Relaxed surfaces of W9S16 (Cmcm)

Miller indices refer to the conventional cell with roughly a = 9.3 Å, b = 16.2 Å, c = 12.4 Å. A slab's termination, or an adsorbate's site, needn't be the most stable one. Unless it was free, the lattice is the bulk crystal's, which may come from another functional.

A (001) slab (32 S and 18 W atoms), relaxed in r2SCAN+rVV10:
50
Lattice="9.3255 0 0 4.6639 8.0755 0 0 0 24.1666" pbc="T T F"
S 4.705 0.822 7.366
S 7.754 0.823 7.37
S 1.564 0.903 7.358
S 6.229 3.596 7.369
S 3.065 3.663 7.366
S 9.392 3.661 7.369
S 4.59 6.303 7.37
S 7.867 6.302 7.369
W 3.115 1.798 8.931
W 6.228 1.771 8.939
W 9.343 1.798 8.938
W 4.649 4.507 8.939
W 7.808 4.507 8.94
W 10.891 4.66 8.941
W 9.482 7.101 8.941
W 12.302 7.101 8.942
W 6.229 7.191 8.938
S 4.698 0.827 10.506
S 7.754 0.826 10.51
S 1.57 0.906 10.513
S 6.228 3.595 10.51
S 3.066 3.655 10.506
S 9.392 3.659 10.509
S 4.594 6.302 10.51
S 7.865 6.303 10.509
S 6.124 1.773 13.657
S 9.396 1.774 13.657
S 4.598 4.417 13.657
S 10.923 4.421 13.66
S 7.762 4.48 13.657
S 6.235 7.249 13.657
S 9.291 7.248 13.66
S 12.42 7.169 13.654
W 7.76 0.884 15.229
W 1.688 0.974 15.224
W 4.507 0.974 15.226
W 3.098 3.416 15.226
W 6.181 3.568 15.227
W 9.341 3.568 15.228
W 4.647 6.278 15.229
W 7.762 6.304 15.228
W 10.875 6.277 15.235
S 6.122 1.774 16.797
S 9.399 1.773 16.797
S 4.598 4.415 16.797
S 10.925 4.412 16.8
S 7.761 4.48 16.798
S 12.426 7.173 16.809
S 6.236 7.253 16.797
S 9.284 7.253 16.8

A (001) slab with CO added as an adsorbate (1 C, 1 O, 32 S and 18 W atoms), relaxed in r2SCAN+rVV10 with the first 25 atoms held:
52
Lattice="-4.6616 8.0755 0 -9.3255 0 0 0 0 24.1666" pbc="T T F"
S -4.621 0.822 6.116
S -1.572 0.823 6.12
S -7.762 0.903 6.108
S -3.097 3.596 6.119
S -9.259 3.661 6.119
S -6.261 3.663 6.116
S -10.784 6.302 6.119
S -4.735 6.303 6.12
W -9.308 1.798 7.688
W -6.211 1.798 7.681
W -3.098 1.771 7.689
W -10.843 4.507 7.69
W -4.677 4.507 7.689
W -7.76 4.66 7.691
W -9.169 7.101 7.691
W -6.349 7.101 7.692
W -12.422 7.191 7.688
S -4.627 0.827 9.256
S -1.571 0.826 9.26
S -7.756 0.906 9.263
S -3.098 3.595 9.26
S -9.259 3.659 9.259
S -6.259 3.655 9.256
S -10.786 6.303 9.259
S -4.732 6.302 9.26
S -9.324 1.821 12.37
S -3.202 1.82 12.37
S -7.753 4.407 12.449
S -4.772 4.405 12.446
S -10.924 4.478 12.413
S -12.454 7.196 12.358
S -9.392 7.195 12.362
S -6.266 7.173 12.366
W -1.601 0.909 13.942
W -4.697 6.288 13.949
W -7.785 0.911 13.954
W -4.74 0.91 13.956
W -9.351 3.574 13.996
W -3.173 3.574 13.994
W -10.924 6.31 13.955
W -7.828 6.287 13.955
W -6.262 3.553 14.134
C -6.265 1.602 15.148
S -12.476 7.227 15.542
S -9.376 7.228 15.546
S -6.261 7.195 15.517
S -9.333 1.768 15.554
S -3.193 1.769 15.554
S -10.926 4.503 15.55
S -7.84 4.548 15.587
S -4.684 4.55 15.583
O -6.263 2.398 16.124

A (001) slab with CO added as an adsorbate (1 C, 1 O, 32 S and 18 W atoms), relaxed in r2SCAN+rVV10 with the first 25 atoms held:
52
Lattice="-4.6616 8.0755 0 -9.3255 0 0 0 0 24.1666" pbc="T T F"
S -4.621 0.822 6.116
S -1.572 0.823 6.12
S -7.762 0.903 6.108
S -3.097 3.596 6.119
S -9.259 3.661 6.119
S -6.261 3.663 6.116
S -10.784 6.302 6.119
S -4.735 6.303 6.12
W -9.308 1.798 7.688
W -6.211 1.798 7.681
W -3.098 1.771 7.689
W -10.843 4.507 7.69
W -4.677 4.507 7.689
W -7.76 4.66 7.691
W -9.169 7.101 7.691
W -6.349 7.101 7.692
W -12.422 7.191 7.688
S -4.627 0.827 9.256
S -1.571 0.826 9.26
S -7.756 0.906 9.263
S -3.098 3.595 9.26
S -9.259 3.659 9.259
S -6.259 3.655 9.256
S -10.786 6.303 9.259
S -4.732 6.302 9.26
S -3.091 0.018 12.376
S -9.274 0.073 12.394
S -6.234 0.073 12.394
S -10.763 2.695 12.413
S -4.745 2.696 12.413
S -12.415 5.372 12.414
S -9.292 5.359 12.395
S -6.213 5.36 12.396
W -9.156 1.789 14.01
W -6.353 1.791 14.009
W -3.091 1.808 13.951
W -10.828 4.489 13.984
W -7.752 4.461 14.006
W -4.677 4.49 13.983
W -12.415 7.2 13.978
W -9.311 7.202 13.965
W -6.195 7.202 13.965
C -7.748 2.936 15.42
S -3.091 0.031 15.533
S -10.808 2.666 15.536
S -4.7 2.667 15.537
S -9.287 0.035 15.574
S -6.221 0.037 15.575
S -12.416 5.38 15.553
S -9.279 5.406 15.571
S -6.226 5.407 15.571
O -7.766 2.817 16.611

A (001) slab with CO added as an adsorbate (1 C, 1 O, 32 S and 18 W atoms), relaxed in r2SCAN+rVV10 with the first 25 atoms held:
52
Lattice="-4.6616 8.0755 0 -9.3255 0 0 0 0 24.1666" pbc="T T F"
S -4.621 0.822 6.116
S -1.572 0.823 6.12
S -7.762 0.903 6.108
S -3.097 3.596 6.119
S -9.259 3.661 6.119
S -6.261 3.663 6.116
S -10.784 6.302 6.119
S -4.735 6.303 6.12
W -9.308 1.798 7.688
W -6.211 1.798 7.681
W -3.098 1.771 7.689
W -10.843 4.507 7.69
W -4.677 4.507 7.689
W -7.76 4.66 7.691
W -9.169 7.101 7.691
W -6.349 7.101 7.692
W -12.422 7.191 7.688
S -4.627 0.827 9.256
S -1.571 0.826 9.26
S -7.756 0.906 9.263
S -3.098 3.595 9.26
S -9.259 3.659 9.259
S -6.259 3.655 9.256
S -10.786 6.303 9.259
S -4.732 6.302 9.26
S -9.253 1.778 12.403
S -3.198 1.777 12.402
S -7.726 4.426 12.407
S -4.724 4.422 12.402
S -10.886 4.485 12.401
S -6.229 7.174 12.4
S -12.414 7.254 12.403
S -9.357 7.252 12.407
W -1.563 0.889 13.975
W -7.634 0.98 13.97
W -4.816 0.981 13.97
W -6.224 3.419 13.97
W -9.308 3.573 13.974
W -3.141 3.573 13.972
W -10.887 6.308 13.974
W -7.773 6.282 13.982
W -4.676 6.282 13.975
S -9.249 1.778 15.543
S -3.201 1.779 15.543
S -7.723 4.415 15.545
S -4.725 4.419 15.543
S -10.888 4.484 15.545
S -12.412 7.257 15.543
S -9.365 7.26 15.545
S -6.222 7.178 15.556
C -8.694 5.748 18.655
O -7.729 6.308 18.817

A (001) slab (32 S and 18 W atoms), relaxed in HSE06+D4 with the first 25 atoms held:
50
Lattice="-4.6616 8.0755 0 -9.3255 0 0 0 0 24.1666" pbc="T T F"
S -4.621 0.822 6.116
S -1.572 0.823 6.12
S -7.762 0.903 6.108
S -3.097 3.596 6.119
S -9.259 3.661 6.119
S -6.261 3.663 6.116
S -10.784 6.302 6.119
S -4.735 6.303 6.12
W -9.308 1.798 7.688
W -6.211 1.798 7.681
W -3.098 1.771 7.689
W -10.843 4.507 7.69
W -4.677 4.507 7.689
W -7.76 4.66 7.691
W -9.169 7.101 7.691
W -6.349 7.101 7.692
W -12.422 7.191 7.688
S -4.627 0.827 9.256
S -1.571 0.826 9.26
S -7.756 0.906 9.263
S -3.098 3.595 9.26
S -9.259 3.659 9.259
S -6.259 3.655 9.256
S -10.786 6.303 9.259
S -4.732 6.302 9.26
S -9.257 1.773 12.291
S -3.198 1.772 12.292
S -7.727 4.425 12.294
S -4.726 4.42 12.292
S -10.889 4.481 12.29
S -12.418 7.248 12.291
S -9.356 7.246 12.294
S -6.231 7.17 12.285
W -1.565 0.883 13.847
W -7.636 0.975 13.841
W -4.818 0.975 13.843
W -6.227 3.416 13.843
W -9.309 3.569 13.846
W -3.144 3.569 13.846
W -10.888 6.305 13.846
W -4.679 6.279 13.847
W -7.774 6.279 13.853
S -9.252 1.772 15.401
S -3.201 1.773 15.402
S -7.725 4.415 15.405
S -4.728 4.417 15.402
S -10.89 4.48 15.404
S -6.224 7.173 15.415
S -12.416 7.253 15.401
S -9.364 7.253 15.405

A (001) slab with CO added as an adsorbate (1 C, 1 O, 32 S and 18 W atoms), relaxed in HSE06+D4 with the first 25 atoms held:
52
Lattice="-4.6616 8.0755 0 -9.3255 0 0 0 0 24.1666" pbc="T T F"
S -4.621 0.822 6.116
S -1.572 0.823 6.12
S -7.762 0.903 6.108
S -3.097 3.596 6.119
S -9.259 3.661 6.119
S -6.261 3.663 6.116
S -10.784 6.302 6.119
S -4.735 6.303 6.12
W -9.308 1.798 7.688
W -6.211 1.798 7.681
W -3.098 1.771 7.689
W -10.843 4.507 7.69
W -4.677 4.507 7.689
W -7.76 4.66 7.691
W -9.169 7.101 7.691
W -6.349 7.101 7.692
W -12.422 7.191 7.688
S -4.627 0.827 9.256
S -1.571 0.826 9.26
S -7.756 0.906 9.263
S -3.098 3.595 9.26
S -9.259 3.659 9.259
S -6.259 3.655 9.256
S -10.786 6.303 9.259
S -4.732 6.302 9.26
S -9.287 1.797 12.225
S -3.156 1.796 12.225
S -6.225 7.146 12.218
S -12.411 7.164 12.212
S -9.35 7.163 12.216
S -10.882 4.448 12.268
S -7.715 4.383 12.301
S -4.727 4.38 12.296
W -7.742 0.883 13.788
W -4.7 0.883 13.79
W -1.559 0.879 13.781
W -9.31 3.549 13.836
W -3.131 3.55 13.834
W -10.882 6.279 13.795
W -7.784 6.26 13.793
W -4.657 6.26 13.786
W -6.22 3.527 13.966
C -6.222 1.576 14.97
S -6.219 7.166 15.343
S -9.291 1.736 15.376
S -3.151 1.738 15.376
S -10.884 4.475 15.38
S -7.796 4.523 15.41
S -4.644 4.525 15.407
S -12.437 7.199 15.364
S -9.332 7.2 15.368
O -6.222 2.384 15.93
